Relaxed point defects in SrBiO3 (P21/c)

Each is one defect in a periodic cell, named by the atoms that it adds and removes. Nearby atoms may have rearranged, and its site needn't be the most stable one. Unless it was free, the lattice is the bulk crystal's, which may come from another functional.

Sr in place of one O atom (Bi16O47Sr17, charge +2), loosely relaxed in r2SCAN:
80
Lattice="-11.895 0 0.0002 -5.934 6.1284 8.4952 5.934 6.1284 -8.4952" pbc="T T T"
Sr -3.855 7.234 -6.744
O 0.427 6.241 -6.444
Sr 2.885 5.873 -6.299
Sr -1.996 5.247 -6.222
O -2.063 7.468 -4.971
O -7.276 4.316 -4.827
O -7.824 7.479 -4.641
O -1.088 3.956 -4.46
Bi -6.023 6.092 -4.284
O -4.846 8.073 -4.188
Bi 2.859 9.234 -4.168
Bi 0.106 6.122 -4.085
O -4.076 4.808 -3.819
O 1.897 4.907 -3.753
O 1.244 7.93 -3.633
O -8.233 2.821 -2.323
O -6.493 5.898 -2.26
O -2.487 8.895 -2.306
O -8.302 9.002 -2.19
Sr -5.877 9.482 -2.164
O -2.438 2.721 -2.111
Sr -0.005 3.29 -2.123
Sr -5.806 3.398 -2.102
Sr -3.073 6.416 -2.116
Sr -8.907 6.531 -2.1
O -0.64 5.854 -2.027
Sr -0.076 9.43 -2.044
O -4.87 7.845 -0.563
O -10.176 5.048 -0.55
O -4.238 4.972 -0.494
O -4.157 11.172 -0.454
O -4.897 1.799 -0.388
O -10.672 1.873 -0.428
O -10.82 7.933 -0.396
Bi -8.925 3.303 -0.255
Bi -5.918 6.122 -0.03
Bi -0.041 6.157 -0.012
Bi -8.919 9.24 -0.028
Bi -3.015 9.207 0.01
O -9.926 11.211 0
Bi -0.179 12.201 0.036
Bi -3.038 3.018 0.062
O -6.963 4.333 0.282
O -7.685 7.19 0.308
O -1.8 7.296 0.319
O -1.201 4.426 0.45
O -6.873 10.311 0.384
O -1.114 10.255 0.358
O -7.721 1.076 0.469
O -1.806 1.314 0.713
Sr -6.145 2.701 2.036
Sr -2.924 5.858 2.027
O -11.361 6.301 2.032
O -5.366 6.305 2.033
O -9.616 3.432 2.125
Sr -8.894 5.894 2.096
Sr -11.901 8.851 2.09
Sr -5.973 8.684 2.161
O -3.654 9.47 2.191
Sr -12.222 3.077 2.252
O -3.706 3.33 2.318
O -9.342 9.291 2.28
O -13.698 7.53 3.569
O -7.242 4.258 3.741
O -13.374 4.429 3.838
O -7.874 7.279 3.904
Bi -8.975 3.123 4.194
Bi -2.97 9.193 4.187
Bi -5.949 6.048 4.277
Bi -11.993 6.199 4.265
Bi -8.909 9.1 4.343
O -10.163 4.791 4.712
O -10.677 7.996 4.723
O -4.636 7.986 4.677
O -4.263 4.698 5.052
Sr -9.036 6.387 6.269
O -12.552 5.875 6.453
O -6.608 5.862 6.525
Sr -15.011 6.434 6.548
Bi -11.871 6.114 8.435

Sr in place of one O atom (Bi16O47Sr17, charge +4), loosely relaxed in r2SCAN:
80
Lattice="-11.895 0 0.0002 -5.934 6.1284 8.4952 5.934 6.1284 -8.4952" pbc="T T T"
Bi -0.019 6.18 -8.343
O -5.295 5.99 -6.753
Sr 3.094 5.881 -6.49
O 0.632 6.434 -6.332
Sr -2.863 5.793 -6.243
O -7.581 7.923 -5.228
O -7.355 4.486 -4.751
O -1.156 4.268 -4.567
O -1.914 7.5 -4.588
Bi -5.947 6.235 -4.279
Bi 2.933 3.204 -4.248
Bi -0.001 6.152 -4.183
Bi 2.916 9.12 -4.241
Bi -2.928 3.17 -4.143
O -4.083 4.983 -3.895
O -4.937 8.232 -3.871
O 1.161 8.104 -3.809
O 1.76 4.871 -3.597
Sr 0.078 3.347 -2.273
O -8.252 8.721 -2.253
O -8.254 2.851 -2.23
O -2.7 8.935 -2.161
O -2.474 3.018 -2.096
O -6.474 5.946 -2.08
Sr -3.064 6.405 -2.051
Sr -5.85 3.5 -1.969
O -0.614 5.941 -1.929
Sr -0.238 8.995 -1.922
Sr -5.833 9.58 -1.867
Sr -9.012 6.26 -1.848
O -10.319 10.738 -1.088
O -10.796 1.402 -0.871
O -10.41 4.687 -0.35
O -4.863 1.841 -0.312
O -4.251 4.951 -0.343
O -10.685 7.728 -0.306
O -4.925 7.906 -0.267
O -4.231 11.139 -0.322
Bi -0.021 11.896 -0.317
Bi -8.938 9.159 -0.08
Bi -8.848 3.011 -0.05
Bi -6.028 6.144 0.028
O -1.679 0.959 0.135
Bi -11.967 6.06 0.149
Bi -3.064 9.193 0.103
Bi -3.079 3.137 0.197
O -7.143 4.314 0.323
O -7.815 7.215 0.355
O -1.779 7.29 0.356
O -1.093 10.228 0.37
O -7.085 10.524 0.48
O -7.668 1.212 0.635
O -1.188 4.372 0.925
Sr -11.758 2.195 1.149
O -5.606 6.318 2.079
Sr -6.151 2.79 2.175
O -9.7 3.322 2.25
Sr -8.911 5.919 2.204
Sr -3.074 6.085 2.152
O -11.392 6.342 2.216
Sr -6.081 8.867 2.176
Sr -11.86 9.047 2.184
O -9.309 9.298 2.288
O -3.688 9.578 2.252
O -3.821 3.585 2.364
Sr -11.975 4.005 3.239
O -13.632 7.742 3.63
O -7.374 4.364 3.675
O -7.725 7.369 4.029
Bi -9.015 3.118 4.289
O -14.034 4.884 4.33
Bi -6.089 6.027 4.322
Bi -11.973 6.612 4.516
O -4.587 7.969 4.577
O -10.209 4.891 4.739
O -10.678 8.238 4.792
O -6.869 5.428 6.316
Sr -14.93 6.44 6.253
Sr -9.061 6.504 6.478
O -12.474 6.061 6.621

Sr in place of one O atom (Bi16O47Sr17, charge -2), loosely relaxed in r2SCAN:
80
Lattice="-11.895 0 0.0002 -5.934 6.1284 8.4952 5.934 6.1284 -8.4952" pbc="T T T"
Bi -0.049 6.167 -8.414
Sr 3.039 5.916 -6.374
O -5.125 6.211 -6.403
O 0.614 6.413 -6.358
Sr -2.796 5.783 -6.244
O -7.404 7.737 -5.298
O -7.246 4.377 -4.822
O -1.746 7.435 -4.747
O -1.161 4.266 -4.624
Bi -5.914 6.327 -4.382
Bi 2.991 3.201 -4.304
Bi -2.954 3.123 -4.183
Bi 0.039 6.18 -4.23
Bi -2.876 9.209 -4.112
O 1.499 7.986 -3.756
O -4.051 4.874 -3.713
O 1.932 4.946 -3.7
O -4.883 8.187 -3.699
O -8.191 2.873 -2.319
Sr 0.126 3.474 -2.325
O -2.365 2.89 -2.188
Sr -5.887 3.636 -2.053
O -2.342 8.665 -2.067
O -8.156 8.827 -2.057
Sr 0.045 9.088 -2.082
O -6.55 6.028 -1.965
Sr -3.103 6.357 -1.995
Sr -8.989 6.422 -1.947
O -0.692 5.856 -1.835
Sr -5.805 9.518 -1.804
O -10.2 10.793 -1.019
O -10.681 1.799 -0.877
O -10.295 4.848 -0.474
O -4.954 1.907 -0.414
O -4.276 11.122 -0.399
O -4.294 5.018 -0.308
O -10.72 7.735 -0.348
Bi -0.032 11.826 -0.319
O -4.86 7.918 -0.245
Bi -8.983 3.049 -0.062
Bi -8.91 9.212 -0.041
Bi -3.104 3.034 0.115
Bi -6.038 6.186 0.061
Bi -2.91 9.165 0.059
O -2.078 1.053 0.2
Bi -11.941 6.053 0.187
O -7.152 4.409 0.411
O -0.948 10.084 0.447
O -7.7 1.189 0.546
O -7.78 7.305 0.514
O -7.087 10.494 0.539
O -1.784 7.251 0.568
Sr -11.976 2.081 1.111
O -1.102 4.379 1.067
Sr -6.113 2.783 2.026
O -9.815 3.295 2.014
Sr -3.164 5.914 2.126
O -5.529 6.433 2.102
O -3.757 3.326 2.185
Sr -8.799 5.79 2.161
O -11.241 6.321 2.217
Sr -11.873 8.874 2.239
Sr -5.998 8.88 2.201
O -3.644 9.618 2.201
O -9.463 9.444 2.309
Sr -11.684 3.846 3.239
O -7.066 4.372 3.544
O -13.783 7.579 3.62
O -8.007 7.384 3.915
Bi -14.789 3.171 4.239
Bi -6.023 6.042 4.332
O -4.045 5.052 4.501
Bi -12.002 6.485 4.545
O -4.647 8.166 4.528
O -10.841 8.175 4.834
O -10.347 5.015 4.874
Sr -15.053 6.571 6.239
O -6.931 5.261 6.302
Sr -9.042 6.511 6.42
O -12.66 5.943 6.573

Sr in place of one O atom (Bi16O47Sr17, charge -4), loosely relaxed in r2SCAN:
80
Lattice="-11.895 0 0.0002 -5.934 6.1284 8.4952 5.934 6.1284 -8.4952" pbc="T T T"
Bi 5.778 6.098 -8.41
O 0.603 6.401 -6.465
Sr -1.65 5.337 -6.371
Sr 2.919 5.761 -6.419
Sr -3.902 7.043 -6.311
O -7.857 7.313 -4.865
O -2.049 7.274 -4.811
O -7.145 4.185 -4.737
O -0.955 4.008 -4.557
Bi -6.122 6.078 -4.339
Bi -2.999 3.116 -4.244
Bi 2.9 3.062 -4.239
Bi 2.864 9.187 -4.2
O -4.96 8.028 -4.148
Bi -2.92 9.262 -4.143
Bi 0.108 6.187 -4.034
O -4.272 4.945 -3.73
O 1.866 4.968 -3.604
O 1.174 7.964 -3.416
O -6.699 5.899 -2.352
Sr -5.92 3.47 -2.204
Sr -3.095 6.431 -2.212
O -8.234 8.927 -2.165
Sr -5.878 9.484 -2.22
Sr 0.059 3.353 -2.128
O -0.756 5.76 -2.081
O -2.175 8.828 -2.09
O -8.313 2.732 -2.041
O -2.33 2.816 -2.026
Sr -9.012 6.526 -1.971
Sr 0.139 9.602 -1.922
O -4.731 7.851 -0.742
O -4.024 11.159 -0.67
O -4.751 1.96 -0.617
O -4.137 4.832 -0.604
O -10.037 4.84 -0.443
O -10.182 11.14 -0.435
O -10.74 1.927 -0.28
O -10.738 8.054 -0.31
Bi -8.953 3.092 -0.052
Bi -5.945 6.131 -0.05
Bi -3.037 3.097 -0.042
Bi -0.063 6.168 0.017
Bi -3.005 9.154 -0.016
Bi -8.875 9.255 -0.002
O -7.179 4.149 0.344
O -6.74 10.178 0.342
O -1.95 1.327 0.525
O -1.353 4.307 0.507
O -7.815 7.312 0.488
O -8.004 1.247 0.614
O -1.81 7.378 0.601
O -1.183 10.377 0.559
Sr -6.067 2.673 1.982
O -9.659 3.29 2.015
O -3.675 3.335 1.981
Sr -8.871 5.745 2.109
Sr -2.895 5.792 2.134
O -5.262 6.319 2.112
Sr -11.902 8.849 2.117
O -9.455 9.811 2.149
Sr -12.259 2.918 2.169
Sr -6.01 8.625 2.178
O -3.72 9.439 2.165
O -11.239 6.401 2.251
O -7.099 4.208 3.546
O -13.133 4.47 3.714
O -13.674 7.32 3.752
O -7.933 7.277 3.782
Bi -5.985 6.06 4.247
Bi -11.954 6.176 4.237
O -10.256 5.006 4.698
O -10.888 7.949 4.725
O -4.74 7.883 4.83
O -4.235 4.862 4.91
O -12.658 5.815 6.206
Sr -8.991 6.563 6.204
Sr -15.045 6.448 6.399
O -6.673 5.905 6.605
Bi -11.721 6.135 8.264

Sr in place of one O atom (Bi16O47Sr17, charge +3, atomic moments summing to 0.9 μB), loosely relaxed in r2SCAN:
80
Lattice="-11.895 0 0.0002 -5.934 6.1284 8.4952 5.934 6.1284 -8.4952" pbc="T T T"
Bi -0.02 6.186 -8.342
O -5.289 5.978 -6.762
Sr 3.089 5.906 -6.471
O 0.639 6.447 -6.34
Sr -2.865 5.773 -6.237
O -7.572 7.929 -5.204
O -7.363 4.511 -4.753
O -1.151 4.222 -4.566
O -1.937 7.485 -4.579
Bi 2.933 3.215 -4.251
Bi -5.967 6.266 -4.278
Bi -0.005 6.147 -4.185
Bi 2.883 9.185 -4.211
Bi -2.938 3.167 -4.133
O -4.082 4.999 -3.909
O 1.105 8.016 -3.786
O -4.93 8.236 -3.84
O 1.764 4.872 -3.589
Sr 0.073 3.344 -2.282
O -8.255 2.838 -2.237
O -2.691 8.942 -2.157
O -2.472 3.006 -2.099
O -6.497 5.946 -2.078
Sr -3.071 6.418 -2.07
O -8.195 8.728 -2.128
Sr -5.855 3.506 -1.985
O -0.624 5.924 -1.929
Sr -9.022 6.292 -1.856
Sr -0.229 8.978 -1.922
Sr -5.836 9.589 -1.859
O -10.316 10.736 -1.108
O -10.809 1.401 -0.874
O -10.402 4.691 -0.361
O -4.262 4.956 -0.394
O -4.876 1.847 -0.324
O -10.682 7.715 -0.312
O -4.926 7.904 -0.271
O -4.228 11.15 -0.327
Bi -0.019 11.878 -0.324
Bi -8.918 9.157 -0.087
Bi -8.855 3.011 -0.041
Bi -6.031 6.143 0.029
O -1.678 0.922 0.131
Bi -11.969 6.057 0.144
Bi -3.063 9.196 0.106
Bi -3.107 3.165 0.21
O -7.138 4.304 0.325
O -1.791 7.282 0.34
O -7.813 7.206 0.402
O -1.078 10.207 0.374
O -7.072 10.525 0.501
O -7.677 1.204 0.646
O -1.18 4.37 0.916
Sr -11.791 2.183 1.148
O -5.586 6.313 2.077
Sr -6.133 2.783 2.175
O -9.706 3.305 2.239
Sr -8.926 5.925 2.232
Sr -3.055 6.09 2.161
O -11.403 6.339 2.214
Sr -6.091 8.847 2.183
Sr -11.829 9.07 2.204
O -3.83 3.605 2.27
O -9.291 9.274 2.306
O -3.702 9.594 2.254
Sr -11.979 3.98 3.238
O -13.607 7.795 3.591
O -7.368 4.351 3.659
O -7.715 7.332 4.047
Bi -9.014 3.117 4.288
O -13.916 5.011 4.293
Bi -6.082 6.005 4.319
Bi -12.008 6.606 4.509
O -4.574 7.961 4.57
O -10.195 4.897 4.71
O -10.693 8.254 4.785
O -6.875 5.411 6.312
Sr -14.931 6.438 6.251
Sr -9.062 6.517 6.47
O -12.486 6.052 6.631

Bi in place of one Sr atom (Bi17O48Sr15, charge +1), loosely relaxed in r2SCAN:
80
Lattice="-11.895 0 0.0002 -5.934 6.1284 8.4952 5.934 6.1284 -8.4952" pbc="T T T"
O 0.614 6.382 -6.477
Sr 3.049 5.837 -6.393
O -5.393 6.34 -6.44
Sr -2.93 5.842 -6.348
O -7.774 7.468 -4.815
O -7.179 4.235 -4.704
O -1.251 4.245 -4.666
O -1.819 7.434 -4.705
Bi -5.992 6.125 -4.252
Bi -8.9 3.075 -4.226
Bi 0 6.129 -4.246
O -4.121 4.813 -3.774
O -4.676 7.994 -3.825
O 1.277 7.992 -3.779
O 1.989 4.913 -3.603
O -8.268 2.747 -2.223
O -2.383 2.8 -2.217
Sr -5.849 3.351 -2.161
O -8.266 8.906 -2.239
O -2.381 8.959 -2.192
Sr -5.839 9.515 -2.154
Sr 0.037 3.345 -2.087
Bi -9.066 6.423 -2.052
Sr -3.053 6.436 -2.148
Sr 0.068 9.521 -2.143
O -6.844 5.788 -1.985
O -0.612 5.867 -2.042
O -4.32 4.916 -0.561
O -10.729 7.843 -0.576
O -4.849 7.827 -0.564
O -4.799 1.738 -0.508
O -10.067 5.054 -0.521
O -4.242 11.057 -0.478
O -10.761 1.75 -0.44
O -10.194 11.067 -0.446
Bi -8.872 3.043 -0.001
Bi -2.99 3.057 -0.013
Bi -5.982 6.111 -0.001
Bi -0.008 6.141 -0.019
Bi -8.903 9.223 0.004
Bi -2.997 9.188 -0.002
O -1.737 1.191 0.418
O -1.057 4.343 0.414
O -7.703 7.288 0.427
O -1.717 7.309 0.44
O -7.659 1.189 0.47
O -7.083 10.518 0.507
O -1.161 10.497 0.456
O -7.085 4.379 0.577
O -11.274 6.38 1.996
O -5.31 6.403 2.004
Sr -11.952 2.745 2.114
Sr -8.841 5.814 2.143
Sr -2.884 5.821 2.126
Sr -11.966 8.9 2.122
Sr -6.026 8.891 2.14
Sr -6.021 2.753 2.153
O -9.5 3.295 2.208
O -3.597 3.329 2.219
O -9.522 9.45 2.202
O -3.609 9.509 2.272
O -7.764 7.447 3.741
O -13.734 7.453 3.718
O -7.176 4.246 3.849
O -13.143 4.256 3.777
Bi -14.847 3.062 4.236
Bi -11.895 6.133 4.239
Bi -5.926 6.143 4.24
Bi -8.913 9.191 4.239
Bi -8.908 3.069 4.253
O -10.046 4.821 4.713
O -10.621 7.997 4.659
O -4.692 8.07 4.69
O -4.086 4.801 4.755
Sr -14.945 6.422 6.383
Sr -8.984 6.424 6.358
O -12.507 5.875 6.464
O -6.535 5.906 6.451
Bi -11.878 6.127 8.491
Bi -5.947 6.126 8.492

Bi in place of one Sr atom (Bi17O48Sr15, charge -1), loosely relaxed in r2SCAN:
80
Lattice="-11.895 0 0.0002 -5.934 6.1284 8.4952 5.934 6.1284 -8.4952" pbc="T T T"
Bi -5.968 6.133 -8.483
Sr 3.047 5.795 -6.456
O 0.61 6.374 -6.484
Sr -2.945 5.815 -6.405
O -5.39 6.351 -6.403
O -7.205 4.256 -4.835
O -7.83 7.437 -4.838
O -1.27 4.275 -4.689
O -1.842 7.404 -4.729
Bi -2.979 3.068 -4.252
Bi -6.041 6.096 -4.257
Bi -0.031 6.15 -4.245
Bi -2.978 9.194 -4.239
O 1.162 8.121 -3.895
O -4.675 8.004 -3.82
O -4.159 4.785 -3.741
O 1.986 4.848 -3.578
O -8.215 2.703 -2.259
O -8.261 8.935 -2.261
O -2.334 2.781 -2.227
O -7.083 5.601 -2.155
O -2.342 8.951 -2.198
Sr -5.844 9.558 -2.164
Sr -5.817 3.337 -2.118
Sr 0.072 3.351 -2.068
O -0.616 5.886 -2.08
Bi -9.067 6.303 -2.125
Sr -3.058 6.432 -2.139
Sr 0.065 9.576 -2.13
O -4.166 4.812 -0.603
O -4.765 8.008 -0.596
O -4.781 1.743 -0.49
O -10.028 5.06 -0.525
O -4.206 11.088 -0.455
O -10.825 1.783 -0.395
O -10.88 8.016 -0.381
O -10.153 11.153 -0.379
Bi -8.829 3.06 0.031
Bi -2.962 3.082 -0.027
Bi -5.967 6.113 0.015
Bi -0.01 6.161 -0.012
Bi -8.927 9.157 -0.005
Bi -3.02 9.163 -0.019
Bi -5.938 12.253 -0.003
O -1.738 1.143 0.422
O -1.046 4.307 0.374
O -1.783 7.268 0.416
O -1.099 10.501 0.445
O -7.672 1.169 0.458
O -7.785 7.393 0.547
O -7.075 10.505 0.472
O -7.116 4.238 0.648
O -11.244 6.353 2.047
Sr -11.953 8.889 2.049
Sr -11.965 2.717 2.102
Sr -2.879 5.81 2.133
O -5.237 6.46 2.11
Sr -6.07 8.888 2.107
Sr -5.994 2.73 2.198
O -9.538 3.296 2.213
O -3.584 3.363 2.205
Sr -8.81 5.811 2.153
O -9.534 9.47 2.211
O -3.666 9.507 2.3
O -13.695 7.468 3.643
O -7.75 7.472 3.738
O -13.132 4.239 3.757
O -7.201 4.25 3.851
Bi -2.96 3.065 4.231
Bi -11.873 6.139 4.222
Bi -5.88 6.17 4.23
Bi -14.807 9.175 4.253
O -10.035 4.828 4.747
O -10.604 7.98 4.693
O -4.045 4.846 4.759
O -4.647 8.031 4.764
Sr -14.937 6.431 6.434
Sr -8.953 6.429 6.39
O -12.495 5.9 6.472
O -6.523 5.913 6.473

Bi in place of one Sr atom (Bi17O48Sr15, charge -3), loosely relaxed in r2SCAN:
80
Lattice="-11.895 0 0.0002 -5.934 6.1284 8.4952 5.934 6.1284 -8.4952" pbc="T T T"
O 0.661 6.378 -6.49
Sr -2.918 5.81 -6.369
Sr 3.07 5.782 -6.404
O -5.344 6.383 -6.437
O -7.095 4.327 -4.944
O -7.805 7.431 -4.805
O -1.248 4.235 -4.672
O -1.891 7.375 -4.702
Bi -6.022 6.072 -4.274
Bi -0.008 6.156 -4.219
Bi -2.983 9.185 -4.242
O 1.116 8.136 -3.894
O -4.693 8.037 -3.8
O -4.124 4.802 -3.729
O 1.962 5.076 -3.589
O -2.319 2.759 -2.213
O -7.051 5.612 -2.157
O -8.289 9.034 -2.225
O -2.346 8.956 -2.21
Sr -5.84 9.572 -2.188
O -8.158 2.648 -2.092
Sr -5.817 3.339 -2.097
Sr 0.057 3.366 -2.07
O -0.659 5.878 -2.126
Bi -9.051 6.347 -2.085
Sr -3.063 6.469 -2.146
Sr 0.042 9.564 -2.127
O -4.179 4.836 -0.585
O -9.96 5.02 -0.559
O -4.79 7.994 -0.598
O -4.776 1.718 -0.522
O -4.227 11.063 -0.534
O -10.794 1.774 -0.433
O -10.869 8.102 -0.365
O -10.139 11.145 -0.402
Bi -0.003 0.006 0.004
Bi -8.806 3.029 -0.003
Bi -2.957 3.065 -0.023
Bi -5.967 6.119 0.014
Bi -0.009 6.161 -0.006
Bi -8.932 9.172 0.003
Bi -3.054 9.182 0.004
Bi -5.939 12.244 0.01
O -1.745 1.147 0.442
O -1.08 4.227 0.39
O -1.827 7.316 0.417
O -1.148 10.496 0.412
O -7.639 1.179 0.559
O -7.08 4.248 0.619
O -7.762 7.379 0.562
O -7.078 10.515 0.555
Sr -11.962 8.866 2.027
Sr -11.948 2.717 2.117
Sr -2.882 5.797 2.119
O -11.189 6.363 2.114
O -5.235 6.461 2.085
Sr -6.064 8.873 2.13
O -3.703 9.528 2.097
Sr -6.009 2.713 2.203
O -9.544 3.289 2.228
O -3.586 3.334 2.186
Sr -8.802 5.762 2.157
O -9.557 9.483 2.212
O -13.655 7.346 3.64
O -13.109 4.239 3.747
O -7.199 4.203 3.828
O -7.812 7.426 3.755
Bi -2.967 3.069 4.234
Bi -11.883 6.14 4.207
Bi -5.903 6.177 4.241
Bi -14.807 9.165 4.24
Bi -8.914 9.19 4.25
O -10.004 4.835 4.738
O -4.051 4.887 4.705
O -10.616 8 4.718
O -4.808 7.974 4.796
Sr -14.95 6.434 6.388
Sr -8.967 6.426 6.36
O -12.531 5.876 6.503
O -6.536 5.888 6.465

Bi in place of one O atom (Bi17O47Sr16, charge +1), loosely relaxed in r2SCAN:
80
Lattice="-11.895 0 0.0002 -5.934 6.1284 8.4952 5.934 6.1284 -8.4952" pbc="T T T"
Bi -5.96 6.142 -8.427
Sr 3.125 5.285 -6.751
O 1.037 6.745 -6.511
Sr -2.944 5.808 -6.397
O -5.353 6.459 -6.362
Bi 2.583 7.87 -5.399
O -7.203 4.233 -4.87
O -1.855 7.406 -4.718
O -1.347 4.25 -4.569
Bi -6.008 6.16 -4.275
Bi -0.018 6.073 -4.236
Bi -3 9.149 -4.21
O -4.304 4.937 -3.883
O 1.961 4.892 -3.884
O 1.23 7.927 -3.782
O -4.743 7.982 -3.831
O -8.233 2.85 -2.27
O -2.462 2.99 -2.212
Sr -5.835 3.426 -2.239
Sr -3 6.264 -2.189
O -2.356 8.766 -2.202
Sr -0.011 3.373 -2.073
O -0.503 5.917 -2.131
Sr 0.071 9.489 -2.064
O -6.588 5.808 -1.978
Sr -9.028 6.376 -2.014
O -7.85 8.551 -1.987
Sr -5.552 9.451 -1.964
O -4.721 1.787 -0.81
O -4.256 4.886 -0.506
O -4.656 7.699 -0.535
O -10.692 7.847 -0.48
O -4.051 10.954 -0.479
O -10.83 1.851 -0.359
O -10.163 4.91 -0.401
O -10.116 11.18 -0.242
Bi -3.102 3.046 -0.094
Bi -2.902 8.994 -0.083
Bi -5.895 0.028 0.001
Bi -8.856 3.106 -0.002
Bi -11.827 6.127 -0.02
Bi -5.957 6.107 0.013
Bi -8.707 9.214 0.041
O -1.1 4.388 0.239
O -1.02 10.375 0.347
O -1.634 7.241 0.425
O -1.735 1.152 0.631
O -7.682 1.279 0.556
O -7.158 4.449 0.565
O -7.602 7.358 0.626
O -7.018 10.437 0.774
Sr -11.771 2.914 1.862
Sr -2.923 5.831 1.975
O -5.366 6.309 2.037
O -11.212 6.358 2.047
Sr -11.869 8.834 2.069
Sr -6.354 2.835 2.189
O -9.365 3.348 2.205
O -3.971 3.472 2.186
Sr -8.796 5.86 2.206
O -3.623 9.183 2.214
O -9.468 9.391 2.191
Sr -6.063 8.779 2.303
O -13.06 4.449 3.279
O -13.737 7.405 3.665
O -7.803 7.414 3.916
O -7.215 4.259 4.026
Bi -11.947 6.105 4.152
Bi -14.832 9.162 4.223
Bi -8.963 9.181 4.22
Bi -5.918 6.133 4.358
O -10.656 8.055 4.59
O -10.094 4.739 4.774
O -4.695 8.062 4.784
Bi -14.345 3.81 4.961
O -4.209 4.95 5.199
O -13.186 5.189 6.079
Sr -8.991 6.433 6.292
O -6.573 6.018 6.507
Sr -15.096 6.659 6.595

Bi in place of one O atom (Bi17O47Sr16, charge +3), loosely relaxed in r2SCAN:
80
Lattice="-11.895 0 0.0002 -5.934 6.1284 8.4952 5.934 6.1284 -8.4952" pbc="T T T"
O 0.399 6.262 -6.44
Sr 2.957 5.878 -6.294
Sr -2.063 5.303 -6.035
O -7.321 4.331 -4.749
O -1.918 7.437 -4.742
O -7.773 7.491 -4.617
O -1.077 3.929 -4.384
Bi -5.953 6.094 -4.284
Bi 2.88 9.223 -4.178
Bi 0.203 6.047 -4.065
O -4.863 8.056 -4.036
O -4.029 4.772 -3.764
O 1.315 7.859 -3.63
O 1.891 4.769 -3.472
O -8.057 2.655 -2.38
O -2.649 9.014 -2.267
O -6.439 5.897 -2.229
O -8.279 9.077 -2.191
Sr -0.182 9.261 -2.209
O -2.438 2.582 -2.111
Sr -0.034 3.33 -2.08
Sr -5.696 3.399 -2.109
O -0.606 5.963 -2.054
Sr -3.056 6.473 -2.12
Sr -8.842 6.609 -2.097
Sr -5.837 9.489 -2.148
O -10.535 1.92 -0.502
Bi -8.783 3.482 -0.457
O -4.891 7.908 -0.463
O -4.167 11.137 -0.483
O -4.182 5.01 -0.45
O -10.115 5.246 -0.41
O -4.913 1.794 -0.321
O -10.942 8.093 -0.316
Bi -0.321 12.13 -0.11
Bi -5.901 6.136 -0.032
Bi -0.048 6.223 -0.002
Bi -8.926 9.292 0
O -9.783 11.35 -0.011
Bi -5.909 12.201 -0.024
Bi -3.01 2.989 0.06
Bi -3.069 9.219 0.083
O -6.875 4.299 0.286
O -7.689 7.194 0.297
O -1.838 7.29 0.273
O -1.124 4.395 0.371
O -7.829 1.259 0.524
O -6.933 10.36 0.472
O -1.303 10.443 0.703
O -1.716 1.337 0.757
Bi -9.793 1.096 1.271
O -9.558 3.22 1.988
Sr -2.956 5.831 1.972
O -5.394 6.284 2.036
Sr -6.102 2.706 2.061
Sr -8.945 5.833 2.073
O -11.403 6.332 2.06
Sr -11.885 8.906 2.143
Sr -6.059 8.672 2.16
Sr -12.177 3.086 2.296
O -3.666 3.283 2.306
O -9.318 9.326 2.284
O -3.774 9.536 2.268
O -13.741 7.528 3.476
O -7.297 4.234 3.686
O -13.421 4.478 3.804
O -7.906 7.249 3.844
Bi -8.998 3.039 4.162
Bi -12.048 6.223 4.212
Bi -2.983 9.166 4.21
Bi -6.004 6.011 4.261
Bi -8.895 9.059 4.349
O -10.228 4.749 4.434
O -10.69 7.995 4.664
O -4.603 7.922 4.783
O -4.341 4.616 5.022
Sr -9.156 6.266 6.122
O -6.82 5.612 6.411
Sr -14.949 6.357 6.355
O -12.491 5.88 6.488

Bi in place of one O atom (Bi17O47Sr16, charge +5), loosely relaxed in r2SCAN:
80
Lattice="-11.895 0 0.0002 -5.934 6.1284 8.4952 5.934 6.1284 -8.4952" pbc="T T T"
Bi -5.925 6.154 -8.423
Sr 3.159 5.077 -6.892
Sr -2.898 5.849 -6.457
O 0.878 6.567 -6.522
O -5.331 6.357 -6.379
Bi 2.53 7.471 -5.527
O -7.21 4.231 -4.919
O -1.852 7.432 -4.767
O -1.35 4.302 -4.696
Bi -6.028 6.075 -4.3
Bi -8.908 3.085 -4.244
Bi -0.095 6.065 -4.151
Bi -3.009 9.146 -4.245
O 1.98 4.966 -4.021
O -4.786 8.046 -3.963
O -4.362 4.828 -3.861
O 1.288 8.014 -3.861
O -8.337 3.012 -2.22
O -2.578 3.004 -2.249
Sr -3.077 6.173 -2.214
O -2.383 8.725 -2.241
Sr -5.856 3.349 -2.14
Sr -5.704 9.498 -2.095
Sr 0.019 9.545 -2.07
Sr -0.056 3.211 -2.036
O -6.57 5.82 -1.996
O -0.567 5.757 -2.027
Sr -9.003 6.355 -1.987
O -8.068 8.832 -2.011
O -4.701 1.682 -0.665
O -4.702 7.69 -0.677
O -4.248 10.982 -0.482
O -4.281 4.846 -0.441
O -10.703 7.822 -0.432
O -10.803 1.858 -0.263
O -10.134 4.921 -0.312
O -10.06 11.22 -0.293
Bi -2.978 8.858 -0.178
Bi -8.884 3.143 0.015
Bi -3.03 3.077 -0.021
Bi -11.869 6.078 0.02
Bi -5.963 6.098 0.009
Bi -8.852 9.22 0.03
O -0.955 10.388 0.225
O -7.531 1.264 0.379
O -1.684 7.243 0.433
O -1.144 4.38 0.484
O -7.584 7.406 0.523
O -7.041 10.586 0.523
O -7.179 4.457 0.565
O -1.75 1.101 0.733
O -5.36 6.335 2.026
Sr -11.907 8.844 2.035
Sr -11.759 2.868 2.052
Sr -2.904 5.931 2.116
Sr -6.278 2.882 2.208
O -3.767 3.269 2.152
O -9.335 3.357 2.188
Sr -8.809 5.902 2.178
O -11.288 6.365 2.159
Sr -6.042 8.861 2.186
O -3.504 8.95 2.222
O -9.481 9.361 2.199
O -12.969 4.495 3.725
O -13.602 7.365 3.892
O -7.757 7.453 3.884
O -7.254 4.291 4.095
Bi -8.953 9.191 4.198
Bi -11.852 6.179 4.251
Bi -5.932 6.217 4.345
Bi -14.681 3.558 4.698
O -10.142 4.899 4.683
O -10.687 7.902 4.667
O -4.668 8.052 4.783
O -4.119 5.014 5.169
O -12.487 5.872 6.307
Sr -8.981 6.439 6.31
O -6.523 6.197 6.522
Sr -14.906 6.658 6.562
Bi -11.808 6.157 8.407
